Relaxed structures from a DFT study of Cu(cyclo[CCH2CH2CHCHCH2CH2CH]) adsorbed on Al-terminated θ-CuAl2(001)

They can include metastable forms and reference structures, such as a clean host or a free molecule. Learned potentials proposed many of the starting structures, and made any amorphous part.

A slab (Al64C8Cu25H11), relaxed in rev-vdW-DF2 with the first 48 atoms held:
108
Lattice="12.0884 0 0 0 12.0884 0 0 0 25" pbc="T T F"
Al 3.979 0.957 6
Al 10.023 0.957 6
Al 0.957 2.065 6
Al 7.001 2.065 6
Al 5.088 3.979 6
Al 11.132 3.979 6
Al 2.065 5.088 6
Al 8.11 5.088 6
Al 3.979 7.001 6
Al 10.023 7.001 6
Al 0.957 8.11 6
Al 7.001 8.11 6
Al 5.088 10.023 6
Al 11.132 10.023 6
Al 2.065 11.132 6
Al 8.11 11.132 6
Cu 0 0 7.218
Cu 6.044 0 7.218
Cu 3.022 3.022 7.218
Cu 9.066 3.022 7.218
Cu 0 6.044 7.218
Cu 6.044 6.044 7.218
Cu 3.022 9.066 7.218
Cu 9.066 9.066 7.218
Al 2.065 0.957 8.435
Al 8.11 0.957 8.435
Al 5.088 2.065 8.435
Al 11.132 2.065 8.435
Al 0.957 3.979 8.435
Al 7.001 3.979 8.435
Al 3.979 5.088 8.435
Al 10.023 5.088 8.435
Al 2.065 7.001 8.435
Al 8.11 7.001 8.435
Al 5.088 8.11 8.435
Al 11.132 8.11 8.435
Al 0.957 10.023 8.435
Al 7.001 10.023 8.435
Al 3.979 11.132 8.435
Al 10.023 11.132 8.435
Cu 0 0 9.653
Cu 6.044 0 9.653
Cu 3.022 3.022 9.653
Cu 9.066 3.022 9.653
Cu 0 6.044 9.653
Cu 6.044 6.044 9.653
Cu 3.022 9.066 9.653
Cu 9.066 9.066 9.653
Al 3.972 0.941 10.802
Al 10.007 0.971 10.802
Al 0.962 2.049 10.838
Al 5.16 3.957 10.824
Al 11.159 3.955 10.807
Al 2.073 5.107 10.812
Al 8.098 5.076 10.832
Al 3.984 6.997 10.829
Al 10.003 6.99 10.814
Al 0.933 8.136 10.808
Al 6.997 8.119 10.814
Al 5.102 9.998 10.799
Al 2.049 11.156 10.825
Al 8.115 11.161 10.789
Al 7.024 2.047 10.886
Al 11.125 10.051 10.885
Cu 3.074 3.02 12.033
Cu 9.044 3.027 12.137
Cu 0.022 6.035 12.117
Cu 3.025 9.078 12.103
Cu 9.087 9.129 12.147
Cu 6.011 12.055 12.066
Cu 12.056 0.019 12.172
Cu 6.056 6.027 12.152
Al 5.164 2.073 13.131
Al 11.173 2.141 13.104
Al 10.072 5.123 13.087
Al 3.924 5.165 13.105
Al 2.075 7.024 13.117
Al 8.178 7.052 13.095
Al 11.197 8.144 13.105
Al 5.115 8.156 13.116
Al 0.954 10.015 13.134
Al 6.977 10.032 13.121
Al 3.9 11.185 13.052
Al 9.739 11.441 13.076
Al 1.001 3.991 13.212
Al 2.046 0.996 13.266
Al 7.784 1.185 13.462
Al 7.414 4.428 13.491
Cu 3.194 3.046 14.38
C 6.428 2.126 14.734
C 7.073 3.437 15.215
H 5.609 0.228 15.322
H 8.118 3.214 15.534
H 5.087 5.55 15.487
C 5.918 1.169 15.817
C 3.829 3.951 16.202
H 2.911 4.545 16.307
C 5.075 4.802 16.305
C 3.677 2.581 16.397
C 6.46 4.166 16.424
H 6.762 0.887 16.48
H 2.657 2.256 16.638
H 7.15 4.989 16.683
C 4.744 1.575 16.776
H 4.223 0.64 17.037
H 4.919 5.412 17.217
H 6.476 3.497 17.302
H 5.184 1.938 17.721

A slab (Al64C8Cu25H11), relaxed in rev-vdW-DF2 with the first 48 atoms held:
108
Lattice="12.0884 0 0 0 12.0884 0 0 0 25" pbc="T T F"
Al 3.979 0.957 6
Al 10.023 0.957 6
Al 0.957 2.065 6
Al 7.001 2.065 6
Al 5.088 3.979 6
Al 11.132 3.979 6
Al 2.065 5.088 6
Al 8.11 5.088 6
Al 3.979 7.001 6
Al 10.023 7.001 6
Al 0.957 8.11 6
Al 7.001 8.11 6
Al 5.088 10.023 6
Al 11.132 10.023 6
Al 2.065 11.132 6
Al 8.11 11.132 6
Cu 0 0 7.218
Cu 6.044 0 7.218
Cu 3.022 3.022 7.218
Cu 9.066 3.022 7.218
Cu 0 6.044 7.218
Cu 6.044 6.044 7.218
Cu 3.022 9.066 7.218
Cu 9.066 9.066 7.218
Al 2.065 0.957 8.435
Al 8.11 0.957 8.435
Al 5.088 2.065 8.435
Al 11.132 2.065 8.435
Al 0.957 3.979 8.435
Al 7.001 3.979 8.435
Al 3.979 5.088 8.435
Al 10.023 5.088 8.435
Al 2.065 7.001 8.435
Al 8.11 7.001 8.435
Al 5.088 8.11 8.435
Al 11.132 8.11 8.435
Al 0.957 10.023 8.435
Al 7.001 10.023 8.435
Al 3.979 11.132 8.435
Al 10.023 11.132 8.435
Cu 0 0 9.653
Cu 6.044 0 9.653
Cu 3.022 3.022 9.653
Cu 9.066 3.022 9.653
Cu 0 6.044 9.653
Cu 6.044 6.044 9.653
Cu 3.022 9.066 9.653
Cu 9.066 9.066 9.653
Al 3.956 0.936 10.821
Al 10.021 0.945 10.815
Al 0.948 2.054 10.823
Al 6.988 2.09 10.803
Al 5.099 3.981 10.828
Al 11.149 3.954 10.803
Al 2.077 5.097 10.828
Al 8.136 5.127 10.796
Al 3.965 6.998 10.823
Al 0.941 8.109 10.773
Al 6.986 8.12 10.808
Al 5.093 10.02 10.795
Al 11.142 10.004 10.813
Al 2.054 11.125 10.844
Al 8.121 11.155 10.803
Al 10.062 7.016 10.871
Cu 6.05 0.015 12.12
Cu 3.032 3.017 12.132
Cu 9.07 3.013 12.099
Cu 12.085 6.013 12.14
Cu 6.035 6.068 12.132
Cu 9.11 9.039 12.081
Cu 3.018 9.072 12.111
Cu 12.067 12.039 12.155
Al 9.963 5.08 13.047
Al 0.813 9.824 13.001
Al 2.105 0.901 13.107
Al 8.121 0.972 13.098
Al 11.129 2.041 13.125
Al 5.164 2.138 13.081
Al 0.909 3.89 13.09
Al 7.022 4.007 13.119
Al 3.914 5.154 13.094
Al 2.053 7.014 13.123
Al 8.11 6.967 13.133
Al 5.12 8.193 13.077
Al 6.992 10.045 13.11
Al 3.974 11.144 13.119
Al 9.939 11.155 13.167
Al 11.122 7.866 13.488
Cu 8.898 9.091 14.505
C 10.606 8.032 15.439
H 11.309 10.049 15.409
H 9.966 6 15.687
H 6.848 7.885 15.742
C 10.751 9.29 15.977
H 7.024 10.206 16.046
C 7.778 8.236 16.202
C 10.031 6.918 16.293
C 7.887 9.609 16.367
H 8.963 11.377 16.849
H 8.054 6.24 16.882
C 8.617 7.186 16.9
H 10.741 6.694 17.112
C 8.868 10.352 17.244
C 10.278 9.725 17.339
H 10.965 10.477 17.757
H 8.717 7.467 17.961
H 10.277 8.875 18.035
H 8.432 10.455 18.258

A slab (Al64C8Cu25H11), relaxed in rev-vdW-DF2 with the first 48 atoms held:
108
Lattice="12.0884 0 0 0 12.0884 0 0 0 25" pbc="T T F"
Al 3.979 0.957 6
Al 10.023 0.957 6
Al 0.957 2.065 6
Al 7.001 2.065 6
Al 5.088 3.979 6
Al 11.132 3.979 6
Al 2.065 5.088 6
Al 8.11 5.088 6
Al 3.979 7.001 6
Al 10.023 7.001 6
Al 0.957 8.11 6
Al 7.001 8.11 6
Al 5.088 10.023 6
Al 11.132 10.023 6
Al 2.065 11.132 6
Al 8.11 11.132 6
Cu 0 0 7.218
Cu 6.044 0 7.218
Cu 3.022 3.022 7.218
Cu 9.066 3.022 7.218
Cu 0 6.044 7.218
Cu 6.044 6.044 7.218
Cu 3.022 9.066 7.218
Cu 9.066 9.066 7.218
Al 2.065 0.957 8.435
Al 8.11 0.957 8.435
Al 5.088 2.065 8.435
Al 11.132 2.065 8.435
Al 0.957 3.979 8.435
Al 7.001 3.979 8.435
Al 3.979 5.088 8.435
Al 10.023 5.088 8.435
Al 2.065 7.001 8.435
Al 8.11 7.001 8.435
Al 5.088 8.11 8.435
Al 11.132 8.11 8.435
Al 0.957 10.023 8.435
Al 7.001 10.023 8.435
Al 3.979 11.132 8.435
Al 10.023 11.132 8.435
Cu 0 0 9.653
Cu 6.044 0 9.653
Cu 3.022 3.022 9.653
Cu 9.066 3.022 9.653
Cu 0 6.044 9.653
Cu 6.044 6.044 9.653
Cu 3.022 9.066 9.653
Cu 9.066 9.066 9.653
Al 3.967 0.921 10.813
Al 9.995 0.916 10.845
Al 0.95 2.09 10.801
Al 7.014 2.059 10.822
Al 5.115 3.96 10.815
Al 11.144 3.99 10.816
Al 2.087 5.109 10.807
Al 8.12 5.099 10.818
Al 10.009 7.002 10.823
Al 6.985 8.126 10.796
Al 0.94 8.156 10.841
Al 5.109 10.016 10.809
Al 11.129 10.041 10.831
Al 2.049 11.12 10.833
Al 3.991 7.013 10.855
Al 8.095 11.103 10.929
Cu 12.069 0.03 12.122
Cu 3.046 3.001 12.114
Cu 9.091 3.019 12.136
Cu 6.036 6.045 12.124
Cu 12.087 6.079 12.123
Cu 3.027 9.053 12.129
Cu 9.047 9.062 12.107
Cu 6.065 12.075 12.119
Al 11.264 2.205 13.038
Al 2.119 0.925 13.089
Al 8.166 0.95 13.127
Al 5.144 2.08 13.101
Al 1.02 4.038 13.148
Al 6.991 3.957 13.115
Al 3.957 5.087 13.108
Al 9.966 5.165 13.102
Al 2.117 6.949 13.105
Al 8.082 7.013 13.127
Al 5.231 8.24 13.075
Al 11.193 8.158 13.106
Al 4.009 11.125 13.133
Al 1.228 10.27 13.341
Al 10.134 10.992 13.255
Al 7.084 10.086 13.444
C 8.955 11.885 14.641
Cu 11.573 9.769 14.9
C 7.754 11.046 15.113
H 10.57 1.132 15.166
H 6.895 11.72 15.334
H 8.841 8.429 15.487
C 9.725 0.614 15.676
H 9.096 1.431 16.086
C 8.93 9.053 16.401
C 7.872 10.157 16.369
H 6.897 9.649 16.481
C 10.38 9.398 16.616
C 10.99 10.627 16.806
H 10.993 8.521 16.871
C 10.332 11.984 16.921
H 8.669 8.359 17.224
H 12.02 10.588 17.184
H 11.079 0.588 17.341
H 7.969 10.776 17.279
H 9.541 11.903 17.682

A slab (Al64C8Cu25H11), relaxed in rev-vdW-DF2 with the first 48 atoms held:
108
Lattice="12.0884 0 0 0 12.0884 0 0 0 25" pbc="T T F"
Al 3.979 0.957 6
Al 10.023 0.957 6
Al 0.957 2.065 6
Al 7.001 2.065 6
Al 5.088 3.979 6
Al 11.132 3.979 6
Al 2.065 5.088 6
Al 8.11 5.088 6
Al 3.979 7.001 6
Al 10.023 7.001 6
Al 0.957 8.11 6
Al 7.001 8.11 6
Al 5.088 10.023 6
Al 11.132 10.023 6
Al 2.065 11.132 6
Al 8.11 11.132 6
Cu 0 0 7.218
Cu 6.044 0 7.218
Cu 3.022 3.022 7.218
Cu 9.066 3.022 7.218
Cu 0 6.044 7.218
Cu 6.044 6.044 7.218
Cu 3.022 9.066 7.218
Cu 9.066 9.066 7.218
Al 2.065 0.957 8.435
Al 8.11 0.957 8.435
Al 5.088 2.065 8.435
Al 11.132 2.065 8.435
Al 0.957 3.979 8.435
Al 7.001 3.979 8.435
Al 3.979 5.088 8.435
Al 10.023 5.088 8.435
Al 2.065 7.001 8.435
Al 8.11 7.001 8.435
Al 5.088 8.11 8.435
Al 11.132 8.11 8.435
Al 0.957 10.023 8.435
Al 7.001 10.023 8.435
Al 3.979 11.132 8.435
Al 10.023 11.132 8.435
Cu 0 0 9.653
Cu 6.044 0 9.653
Cu 3.022 3.022 9.653
Cu 9.066 3.022 9.653
Cu 0 6.044 9.653
Cu 6.044 6.044 9.653
Cu 3.022 9.066 9.653
Cu 9.066 9.066 9.653
Al 9.995 0.955 10.807
Al 0.965 2.082 10.812
Al 7.003 2.09 10.794
Al 5.102 3.965 10.801
Al 11.136 3.966 10.818
Al 2.076 5.075 10.828
Al 3.961 6.978 10.827
Al 9.974 6.993 10.818
Al 0.978 8.12 10.825
Al 6.992 8.115 10.777
Al 5.105 10.014 10.829
Al 11.146 10.009 10.826
Al 2.087 11.149 10.8
Al 8.115 11.146 10.819
Al 3.988 0.969 10.868
Al 8.071 5.073 10.926
Cu 0.003 6.04 12.046
Cu 6.037 0.008 12.139
Cu 3.051 3.009 12.148
Cu 9.08 3.078 12.122
Cu 6.015 5.981 12.13
Cu 3.043 9.044 12.132
Cu 9.103 9.057 12.127
Cu 12.075 12.077 12.095
Al 2.041 0.945 13.131
Al 8.102 1.013 13.13
Al 11.19 2.078 13.052
Al 5.312 2.264 13.066
Al 3.919 5.116 13.111
Al 9.978 5.239 13.085
Al 7.919 7.125 13.145
Al 5.117 8.109 13.108
Al 11.277 8.191 13.121
Al 6.987 9.981 13.092
Al 1.009 10.071 13.131
Al 3.91 11.18 13.097
Al 9.946 11.213 13.084
Al 0.967 3.942 13.189
Al 2.05 7.004 13.234
Al 7.169 4.11 13.57
Cu 11.972 5.952 14.421
C 8.916 6.116 14.604
H 9.66 3.28 14.9
H 9.558 8.154 14.987
C 8.225 4.883 15.186
C 9.23 7.27 15.572
C 9.166 3.799 15.746
H 7.493 5.18 15.97
H 8.279 7.581 16.052
H 8.551 3.022 16.236
H 0.382 4.477 16.415
C 11.508 4.996 16.365
C 11.519 6.381 16.447
H 0.385 6.894 16.608
C 10.3 4.153 16.742
C 10.252 7.124 16.738
H 10.699 3.184 17.084
H 10.486 8.142 17.086
H 9.839 4.626 17.63
H 9.74 6.615 17.575

A slab (Al64C8Cu25H11), relaxed in rev-vdW-DF2 with the first 48 atoms held:
108
Lattice="12.0884 0 0 0 12.0884 0 0 0 25" pbc="T T F"
Al 3.979 0.957 6
Al 10.023 0.957 6
Al 0.957 2.065 6
Al 7.001 2.065 6
Al 5.088 3.979 6
Al 11.132 3.979 6
Al 2.065 5.088 6
Al 8.11 5.088 6
Al 3.979 7.001 6
Al 10.023 7.001 6
Al 0.957 8.11 6
Al 7.001 8.11 6
Al 5.088 10.023 6
Al 11.132 10.023 6
Al 2.065 11.132 6
Al 8.11 11.132 6
Cu 0 0 7.218
Cu 6.044 0 7.218
Cu 3.022 3.022 7.218
Cu 9.066 3.022 7.218
Cu 0 6.044 7.218
Cu 6.044 6.044 7.218
Cu 3.022 9.066 7.218
Cu 9.066 9.066 7.218
Al 2.065 0.957 8.435
Al 8.11 0.957 8.435
Al 5.088 2.065 8.435
Al 11.132 2.065 8.435
Al 0.957 3.979 8.435
Al 7.001 3.979 8.435
Al 3.979 5.088 8.435
Al 10.023 5.088 8.435
Al 2.065 7.001 8.435
Al 8.11 7.001 8.435
Al 5.088 8.11 8.435
Al 11.132 8.11 8.435
Al 0.957 10.023 8.435
Al 7.001 10.023 8.435
Al 3.979 11.132 8.435
Al 10.023 11.132 8.435
Cu 0 0 9.653
Cu 6.044 0 9.653
Cu 3.022 3.022 9.653
Cu 9.066 3.022 9.653
Cu 0 6.044 9.653
Cu 6.044 6.044 9.653
Cu 3.022 9.066 9.653
Cu 9.066 9.066 9.653
Al 3.988 0.944 10.827
Al 0.938 2.059 10.786
Al 6.987 2.085 10.784
Al 5.077 3.983 10.817
Al 11.127 3.962 10.78
Al 8.118 5.127 10.793
Al 3.968 6.997 10.845
Al 10.017 7.001 10.819
Al 0.955 8.11 10.812
Al 6.993 8.141 10.787
Al 5.115 10.032 10.795
Al 11.143 10.017 10.787
Al 2.095 11.139 10.806
Al 10.021 0.967 10.876
Al 2.056 5.077 10.872
Al 8.124 11.142 10.914
Cu 0.018 0.021 12.113
Cu 9.061 3.08 12.07
Cu 6.023 6.083 12.126
Cu 3.048 9.061 12.127
Cu 9.052 9.082 12.121
Cu 6.108 -0.001 12.156
Cu 2.951 3.011 12.168
Cu 12.086 5.984 12.155
Al 5.3 8.331 13.041
Al 2.161 0.838 13.089
Al 5.108 2.129 13.091
Al 0.579 3.611 13.071
Al 6.977 4.017 13.099
Al 3.937 5.114 13.127
Al 9.942 5.156 13.102
Al 2.086 6.976 13.124
Al 8.088 7.037 13.129
Al 11.187 8.125 13.092
Al 0.96 10.004 13.099
Al 7.952 1.243 13.249
Al 10.179 10.995 13.176
Al 4.061 11.094 13.163
Al 10.688 1.723 13.526
Al 7.213 10.206 13.528
Cu 9.211 0.18 14.997
C 7.761 10.631 15.431
H 6.534 0.286 15.521
H 9.046 8.918 15.461
C 7.247 11.744 16.069
C 8.575 9.598 16.193
H 11.353 11.398 16.318
C 10.331 11.45 16.707
H 7.887 8.966 16.788
H 10.54 1.46 16.894
C 9.853 0.618 17.029
C 9.7 10.139 17.126
H 10.494 9.378 17.17
H 8.29 1.965 17.53
C 7.4 12.08 17.537
C 8.592 0.94 17.798
H 6.483 0.485 17.894
H 7.504 11.157 18.125
H 9.318 10.242 18.153
H 8.822 0.966 18.882
